Relaxed structures from a DFT study of Na on Hf's site in HfZrO4 (P-1)

They can include metastable forms and reference structures, such as a clean host or a free molecule. Learned potentials proposed many of the starting structures, and made any amorphous part.

A periodic cell (Hf11NaO48Zr12, charge -3), relaxed in DD-RSH-CAM:
72
Lattice="-6.0065 5.1987 -5.2178 -6.0416 -5.2094 -5.2139 -3.3502 0.0228 10.493" pbc="T T T"
O -8.547 -0.942 -7.004
Zr -10.231 0.249 -6.771
Hf -7.329 -2.417 -6.267
Hf -7.335 2.842 -6.282
O -9.035 1.727 -5.965
O -10.951 -1.265 -5.324
O -6.403 -4.021 -5.196
O -6.242 1.315 -5.063
O -11.348 1.298 -5.028
O -8.137 -1.735 -4.389
O -8.08 3.519 -4.417
Hf -9.834 -2.825 -4.12
Hf -9.786 2.394 -4.086
Zr -6.901 -0.258 -3.672
Zr -12.053 -0.214 -3.671
O -8.59 0.91 -3.358
O -10.497 -1.35 -2.718
O -5.331 3.853 -2.729
O -5.44 -1.234 -2.581
O -10.897 1.329 -2.452
O -5.802 1.376 -2.468
O -5.927 -3.96 -2.342
O -12.804 -0.919 -1.805
O -7.745 -0.945 -1.803
O -2.527 -0.876 -1.806
O -7.665 4.286 -1.813
Zr -9.363 0.226 -1.487
Zr -4.254 0.204 -1.514
Zr -14.492 0.283 -1.447
Hf -6.456 -2.394 -1.085
Hf -6.455 2.84 -1.081
O -8.206 -3.482 -0.759
O -3.077 1.74 -0.778
O -8.148 1.699 -0.745
O -10.059 -1.277 -0.112
O -4.893 -1.27 -0.061
O -5.372 1.262 0.147
O -10.463 1.275 0.182
O -12.346 -1.737 0.825
O -7.233 -1.702 0.804
O -7.192 3.483 0.811
Hf -8.952 -2.805 1.117
Hf -8.923 2.405 1.124
Zr -0.836 -0.14 1.515
Zr -11.212 -0.206 1.606
Zr -6.04 -0.225 1.56
O -7.764 -4.333 1.797
O -2.615 0.889 1.833
O -12.837 0.795 1.934
O -7.728 0.913 1.856
O -9.578 -1.322 2.514
O -4.481 -1.34 2.529
O -9.582 3.867 2.539
O -10.027 -3.805 2.748
O -4.917 1.345 2.76
O -10.035 1.373 2.807
O -6.797 -0.875 3.42
Zr -3.327 0.219 3.725
Zr -8.504 0.234 3.757
Hf -5.637 -2.378 4.215
Hf -5.577 2.824 4.156
O -7.238 -3.533 4.326
O -7.278 1.71 4.489
O -3.898 -1.255 5.118
O -9.277 -1.13 5.104
O -9.088 3.941 5.157
O -4.471 1.28 5.363
O -6.19 -1.619 5.993
Na -8.051 -2.729 6.365
Hf -8.033 2.409 6.375
Zr -5.132 -0.214 6.773
O -6.848 0.914 7.108

A periodic cell (Hf11NaO48Zr12, charge -2, net moment 1 μB), relaxed in DD-RSH-CAM:
72
Lattice="-6.0065 5.1987 -5.2178 -6.0416 -5.2094 -5.2139 -3.3502 0.0228 10.493" pbc="T T T"
O -8.543 -0.931 -7.003
Zr -10.236 0.243 -6.778
Hf -7.328 2.845 -6.285
Hf -7.334 -2.398 -6.249
O -9.038 1.735 -5.991
O -10.97 -1.27 -5.326
O -6.41 -4.031 -5.205
O -6.247 1.317 -5.074
O -11.347 1.292 -5.041
O -8.134 -1.735 -4.388
O -8.075 3.52 -4.426
Hf -9.841 -2.816 -4.132
Hf -9.768 2.389 -4.118
Zr -6.891 -0.252 -3.675
Zr -12.068 -0.219 -3.689
O -8.591 0.904 -3.361
O -10.504 -1.351 -2.726
O -5.353 3.851 -2.724
O -5.422 -1.245 -2.592
O -10.908 1.32 -2.48
O -5.795 1.374 -2.47
O -5.934 -3.965 -2.35
O -12.781 -0.885 -1.782
O -7.727 -0.938 -1.799
O -2.517 -0.855 -1.806
O -7.703 4.28 -1.799
Zr -9.356 0.205 -1.49
Zr -4.267 0.196 -1.505
Zr -14.473 0.273 -1.428
Hf -6.443 -2.398 -1.09
Hf -6.475 2.835 -1.078
O -8.202 -3.477 -0.766
O -3.082 1.744 -0.793
O -8.176 1.709 -0.747
O -10.047 -1.287 -0.11
O -4.889 -1.264 -0.065
O -10.475 1.25 0.147
O -5.383 1.265 0.147
O -12.334 -1.762 0.845
O -7.21 -1.707 0.816
O -7.235 3.492 0.813
Hf -8.924 -2.775 1.107
Hf -8.95 2.385 1.13
Zr -0.846 -0.139 1.518
Zr -11.213 -0.211 1.598
Zr -6.037 -0.212 1.558
O -7.773 -4.328 1.809
O -7.74 0.901 1.849
O -2.63 0.893 1.845
O -12.849 0.78 1.916
O -4.475 -1.356 2.515
O -9.572 -1.325 2.525
O -9.56 3.892 2.562
O -10.036 -3.806 2.749
O -4.922 1.346 2.762
O -10.035 1.377 2.792
O -6.772 -0.871 3.45
Zr -3.334 0.239 3.716
Zr -8.498 0.234 3.759
Hf -5.616 -2.445 4.091
Hf -5.579 2.827 4.162
O -7.264 -3.477 4.327
O -7.286 1.728 4.473
O -9.256 -1.133 5.117
O -4.068 -1.272 5.17
O -9.075 3.941 5.17
O -4.451 1.291 5.374
O -5.989 -1.734 6.05
Na -8.07 -2.753 6.365
Hf -8.041 2.413 6.368
Zr -5.065 -0.077 6.871
O -6.857 0.862 7.07

A periodic cell (Hf11NaO48Zr12, net moment 1 μB), relaxed in DD-RSH-CAM:
72
Lattice="-6.0065 5.1987 -5.2178 -6.0416 -5.2094 -5.2139 -3.3502 0.0228 10.493" pbc="T T T"
O -8.618 -0.76 -7.195
Zr -10.35 0.155 -6.57
Hf -7.397 -2.391 -6.302
Hf -7.392 2.789 -6.269
O -9.096 1.703 -6.013
O -6.369 -3.987 -5.268
O -10.974 -1.281 -5.275
O -6.242 1.313 -5.071
O -11.358 1.261 -4.969
O -8.204 -1.644 -4.493
O -8.1 3.523 -4.427
Hf -9.832 -2.826 -4.105
Na -4.814 -2.568 -4.059
Hf -9.792 2.408 -4.078
Zr -6.926 -0.233 -3.692
Zr -12.081 -0.207 -3.576
O -8.596 0.927 -3.342
O -10.537 -1.337 -2.686
O -5.275 3.905 -2.717
O -5.466 -1.178 -2.559
O -5.804 1.417 -2.467
O -5.733 -3.943 -2.368
O -10.9 1.358 -2.386
O -7.792 -1.029 -1.866
O -7.627 4.282 -1.858
O -12.871 -0.951 -1.77
O -2.532 -0.881 -1.811
Zr -14.679 0.143 -1.488
Zr -9.329 0.209 -1.491
Zr -4.265 0.206 -1.502
Hf -6.438 -2.372 -1.07
Hf -6.473 2.822 -1.069
O -3.094 1.778 -0.796
O -8.09 -3.586 -0.661
O -8.115 1.67 -0.71
O -13.014 1.291 -0.414
O -10.019 -1.29 -0.084
O -4.895 -1.29 -0.046
O -10.401 1.258 0.197
O -5.362 1.253 0.169
O -12.306 -1.732 0.841
O -7.249 -1.655 0.769
O -13.001 0.738 0.751
O -7.235 3.56 0.82
Hf -8.91 -2.847 1.123
Hf -8.873 2.385 1.156
Zr -11.007 -0.282 1.521
Zr -0.819 -0.152 1.508
Zr -6.036 -0.236 1.568
O -7.699 0.918 1.915
O -2.52 0.974 1.864
O -7.674 -4.159 2.092
O -9.58 -1.359 2.511
O -4.44 -1.318 2.538
O -9.587 3.877 2.556
O -10.085 -3.841 2.715
O -10.042 1.339 2.79
O -4.873 1.338 2.765
O -6.803 -1.003 3.431
Zr -3.274 0.247 3.716
Zr -8.472 0.23 3.795
Hf -5.428 -2.299 4.216
Hf -5.576 2.802 4.172
O -7.244 1.67 4.528
O -3.884 -1.271 5.099
O -9.31 -1.139 5.087
O -9.131 3.917 5.181
O -4.426 1.262 5.348
O -6.19 -1.682 5.977
Hf -8.031 2.415 6.39
Zr -5.201 -0.208 6.765
O -6.87 0.9 7.108
